Relaxed structures: F-43m LiAlSi(110) on I41/amd HfSiO4(100)

3 cells of LiAlSi(110) on 2 of HfSiO4(100), with [001] along [001]; the film is strained by +4.6% and +0.9% in the plane and −0.7% along its normal. The learned potential PET-MAD placed the film on the substrate, for up to three pairs of terminations. DFT then relaxed up to 6 Å on each side of the interface, with the rest of the substrate held and the rest of the film rigid, and the same atoms of each slab alone.

The interface (33 Al, 24 Hf, 33 Li, 96 O and 57 Si atoms), relaxed in r2SCAN+rVV10:
243
Lattice="5.9625 0 0 0 13.114 0 0 0 56" pbc="T T F"
O 5.711 0 7.347
O 4.722 3.277 7.347
O 5.711 6.557 7.347
O 4.722 9.834 7.347
O 3.362 1.182 8.401
O 1.109 2.094 8.399
Si 5.926 3.277 8.404
O 1.108 4.462 8.398
O 3.361 5.371 8.399
Si 4.507 6.555 8.404
O 3.362 7.739 8.401
O 1.109 8.651 8.399
Si 5.926 9.834 8.404
O 1.108 11.019 8.398
O 3.361 11.928 8.399
Si 4.507 13.112 8.404
Hf 1.419 -0.001 8.581
Hf 3.05 3.277 8.581
Hf 1.419 6.556 8.581
Hf 3.05 9.835 8.581
O 4.947 3.279 9.753
O 5.487 6.555 9.752
O 4.947 9.836 9.753
O 5.487 13.112 9.752
O 2.587 3.279 10.6
O 1.883 6.555 10.601
O 2.587 9.836 10.6
O 1.883 13.112 10.601
Si 2.972 -0.001 11.812
Hf 5.941 0 11.804
O 4.043 1.214 11.816
O 0.427 2.063 11.816
Si 1.5 3.277 11.813
Hf 4.493 3.279 11.804
O 0.428 4.492 11.817
O 4.044 5.342 11.816
Si 2.972 6.556 11.812
Hf 5.941 6.557 11.804
O 4.043 7.771 11.816
O 0.427 8.62 11.816
Si 1.5 9.834 11.813
Hf 4.493 9.836 11.804
O 0.428 11.049 11.817
O 4.044 11.899 11.816
O 1.904 0 13.028
O 2.567 3.279 13.028
O 1.904 6.557 13.028
O 2.567 9.835 13.028
O 5.549 0 13.879
O 4.886 3.279 13.879
O 5.549 6.557 13.879
O 4.886 9.835 13.879
Hf 1.491 0 15.093
Si 4.472 0 15.093
O 3.395 1.213 15.093
O 1.077 2.065 15.093
Si 0 3.279 15.093
Hf 2.981 3.279 15.093
O 1.077 4.492 15.093
O 3.395 5.344 15.093
Hf 1.491 6.557 15.093
Si 4.472 6.557 15.093
O 3.395 7.77 15.093
O 1.077 8.622 15.093
Si 0 9.835 15.093
Hf 2.981 9.835 15.093
O 1.077 11.049 15.093
O 3.395 11.901 15.093
O 5.549 0 16.306
O 4.886 3.279 16.306
O 5.549 6.557 16.306
O 4.886 9.835 16.306
O 1.904 0 17.158
O 2.567 3.279 17.158
O 1.904 6.557 17.158
O 2.567 9.835 17.158
Hf 0 0 18.371
Si 2.981 0 18.371
O 4.058 1.213 18.371
O 0.414 2.065 18.371
Si 1.491 3.279 18.371
Hf 4.472 3.279 18.371
O 0.414 4.492 18.371
O 4.058 5.344 18.371
Hf 0 6.557 18.371
Si 2.981 6.557 18.371
O 4.058 7.77 18.371
O 0.414 8.622 18.371
Si 1.491 9.835 18.371
Hf 4.472 9.835 18.371
O 0.414 11.049 18.371
O 4.058 11.901 18.371
O 1.904 0 19.585
O 2.567 3.279 19.585
O 1.904 6.557 19.585
O 2.567 9.835 19.585
O 5.549 0 20.436
O 4.886 3.279 20.436
O 5.549 6.557 20.436
O 4.886 9.835 20.436
Hf 1.477 0 21.65
Si 4.46 0 21.637
O 3.39 1.215 21.638
O 1.076 4.496 21.648
Hf 1.498 6.557 21.642
Si 4.467 6.557 21.637
O 1.077 8.618 21.648
O 3.39 11.899 21.638
O 1.073 2.074 21.66
Hf 2.974 3.27 21.669
Si 5.959 3.285 21.653
O 3.395 5.345 21.66
O 3.395 7.769 21.66
Hf 2.974 9.844 21.669
Si 5.959 9.829 21.653
O 1.073 11.04 21.659
O 5.54 0 22.839
O 5.566 6.557 22.835
O 4.897 3.285 22.877
O 4.897 9.829 22.877
O 1.86 0 23.701
O 2.561 3.26 23.756
O 1.858 6.557 23.757
O 2.561 9.854 23.756
O 4.029 1.214 24.814
O 4.065 5.348 24.752
Hf 5.939 6.557 24.844
O 4.065 7.766 24.751
O 4.029 11.9 24.814
Si 2.937 0 24.929
Hf 5.901 0 24.905
O 0.507 4.521 24.886
Si 2.993 6.557 24.904
O 0.508 8.593 24.885
Si 1.524 3.262 25.005
Hf 4.478 3.294 24.952
Hf 4.478 9.82 24.951
Si 1.524 9.852 25.005
O 0.372 2.096 25.102
O 0.372 11.017 25.102
O 1.819 0 26.117
O 2.608 3.045 26.212
O 2.609 10.068 26.212
O 2.16 6.556 26.304
Li 1.01 1.443 27.214
Li 1.012 11.671 27.214
Si 4.806 13.112 27.646
Si 4.936 4.482 27.67
Li 0.637 6.554 27.745
Si 4.936 8.626 27.669
Al 3.566 2.385 27.843
Al 3.404 6.554 27.835
Al 3.567 10.724 27.843
Si 1.858 2.209 29.674
Al 0.425 4.37 29.718
Al 0.425 8.739 29.718
Si 1.859 10.9 29.674
Al 0.349 13.112 29.694
Li 3.29 13.111 29.709
Li 3.356 4.411 29.763
Si 1.896 6.554 29.835
Li 3.356 8.697 29.762
Li 0.38 2.184 31.791
Al 3.396 2.182 31.769
Si 4.893 4.36 31.802
Li 0.35 6.555 31.831
Al 3.428 6.554 31.836
Si 4.893 8.749 31.802
Li 0.381 10.925 31.79
Al 3.396 10.926 31.769
Si 4.883 13.111 31.788
Si 1.907 2.183 33.867
Al 0.42 4.369 33.867
Li 3.366 4.369 33.868
Si 1.907 6.554 33.867
Al 0.42 8.741 33.867
Li 3.366 8.74 33.868
Si 1.907 10.925 33.867
Al 0.42 13.112 33.867
Li 3.366 13.111 33.868
Li 0.385 2.183 35.942
Al 3.401 2.183 35.941
Si 4.888 4.368 35.941
Li 0.385 6.554 35.942
Al 3.401 6.555 35.941
Si 4.888 8.74 35.941
Li 0.385 10.926 35.942
Al 3.401 10.926 35.941
Si 4.888 13.111 35.941
Si 1.907 2.183 38.015
Al 0.42 4.369 38.015
Li 3.366 4.369 38.016
Si 1.907 6.554 38.015
Al 0.42 8.741 38.015
Li 3.366 8.74 38.016
Si 1.907 10.925 38.015
Al 0.42 13.112 38.015
Li 3.366 13.111 38.016
Li 0.385 2.183 40.09
Al 3.401 2.183 40.089
Si 4.888 4.368 40.089
Li 0.385 6.554 40.09
Al 3.401 6.555 40.089
Si 4.888 8.74 40.089
Li 0.385 10.926 40.09
Al 3.401 10.926 40.089
Si 4.888 13.111 40.089
Si 1.907 2.183 42.163
Al 0.42 4.369 42.163
Li 3.366 4.369 42.164
Si 1.907 6.554 42.163
Al 0.42 8.741 42.163
Li 3.366 8.74 42.164
Si 1.907 10.925 42.163
Al 0.42 13.112 42.163
Li 3.366 13.111 42.164
Si 4.9 0.003 44.206
Li 0.38 2.188 44.217
Al 3.416 2.185 44.24
Si 4.9 4.374 44.206
Li 0.38 6.559 44.217
Al 3.416 6.556 44.24
Si 4.9 8.745 44.206
Li 0.38 10.931 44.217
Al 3.416 10.928 44.24
Li 3.318 0.004 46.242
Li 3.318 4.375 46.242
Li 3.318 8.747 46.242
Al 0.368 0.003 46.332
Si 1.842 2.19 46.316
Al 0.368 4.374 46.332
Si 1.842 6.561 46.316
Al 0.368 8.745 46.332
Si 1.842 10.932 46.316
Al 3.801 2.188 47.868
Al 3.801 6.559 47.868
Al 3.801 10.93 47.868
Si 4.894 0.004 48.396
Si 4.894 4.375 48.396
Si 4.894 8.746 48.396
Li 0.531 2.19 48.679
Li 0.531 6.562 48.679
Li 0.531 10.933 48.679

The strained slab of F-43m LiAlSi(110) alone (33 Al, 33 Li and 33 Si atoms), relaxed in r2SCAN+rVV10:
99
Lattice="5.9625 0 0 0 13.114 0 0 0 34.56" pbc="T T F"
Li 0.488 2.183 6.584
Li 0.487 6.551 6.583
Li 0.488 10.923 6.583
Si 4.869 4.365 6.884
Si 4.87 8.736 6.884
Si 4.87 13.108 6.884
Al 3.739 2.179 7.393
Al 3.739 6.551 7.393
Al 3.739 10.922 7.393
Si 1.81 2.178 8.957
Al 0.342 4.364 8.957
Si 1.81 6.55 8.957
Al 0.342 8.735 8.957
Si 1.81 10.921 8.957
Al 0.342 13.107 8.957
Li 3.272 4.364 9.056
Li 3.272 8.736 9.056
Li 3.272 13.107 9.056
Li 0.346 2.178 11.07
Al 3.379 2.177 11.062
Si 4.864 4.363 11.073
Li 0.346 6.549 11.07
Al 3.379 6.548 11.062
Si 4.864 8.734 11.073
Li 0.347 10.92 11.07
Al 3.379 10.92 11.062
Si 4.864 13.106 11.073
Si 1.872 2.175 13.135
Al 0.385 4.361 13.136
Li 3.331 4.361 13.136
Si 1.872 6.546 13.135
Al 0.385 8.733 13.136
Li 3.331 8.732 13.136
Si 1.872 10.918 13.135
Al 0.385 13.104 13.136
Li 3.331 13.103 13.136
Li 0.349 2.175 15.21
Al 3.366 2.176 15.209
Si 4.853 4.361 15.209
Li 0.349 6.546 15.21
Al 3.366 6.547 15.209
Si 4.853 8.732 15.209
Li 0.349 10.918 15.21
Al 3.366 10.918 15.209
Si 4.853 13.103 15.209
Si 1.872 2.175 17.283
Al 0.385 4.361 17.283
Li 3.331 4.361 17.284
Si 1.872 6.546 17.283
Al 0.385 8.733 17.283
Li 3.331 8.732 17.284
Si 1.872 10.918 17.283
Al 0.385 13.104 17.283
Li 3.331 13.103 17.284
Li 0.349 2.175 19.358
Al 3.366 2.176 19.357
Si 4.853 4.361 19.357
Li 0.349 6.546 19.358
Al 3.366 6.547 19.357
Si 4.853 8.732 19.357
Li 0.349 10.918 19.358
Al 3.366 10.918 19.357
Si 4.853 13.103 19.357
Si 1.872 2.175 21.431
Al 0.385 4.361 21.431
Li 3.331 4.361 21.432
Si 1.872 6.546 21.431
Al 0.385 8.733 21.431
Li 3.331 8.732 21.432
Si 1.872 10.918 21.431
Al 0.385 13.104 21.431
Li 3.331 13.103 21.432
Li 0.345 2.18 23.485
Al 3.381 2.177 23.509
Si 4.865 4.366 23.474
Al 3.381 6.548 23.509
Li 0.345 6.551 23.485
Si 4.865 8.737 23.474
Li 0.345 10.923 23.485
Al 3.381 10.92 23.509
Si 4.865 13.109 23.474
Li 3.283 4.367 25.511
Li 3.283 8.739 25.511
Li 3.283 13.11 25.511
Si 1.807 2.182 25.584
Al 0.333 4.366 25.6
Si 1.807 6.553 25.584
Al 0.333 8.738 25.6
Si 1.807 10.924 25.584
Al 0.333 13.109 25.6
Al 3.765 2.18 27.136
Al 3.765 6.551 27.136
Al 3.765 10.922 27.136
Si 4.859 4.367 27.664
Si 4.859 8.739 27.664
Si 4.859 13.11 27.664
Li 0.496 2.183 27.947
Li 0.496 6.554 27.947
Li 0.496 10.925 27.947
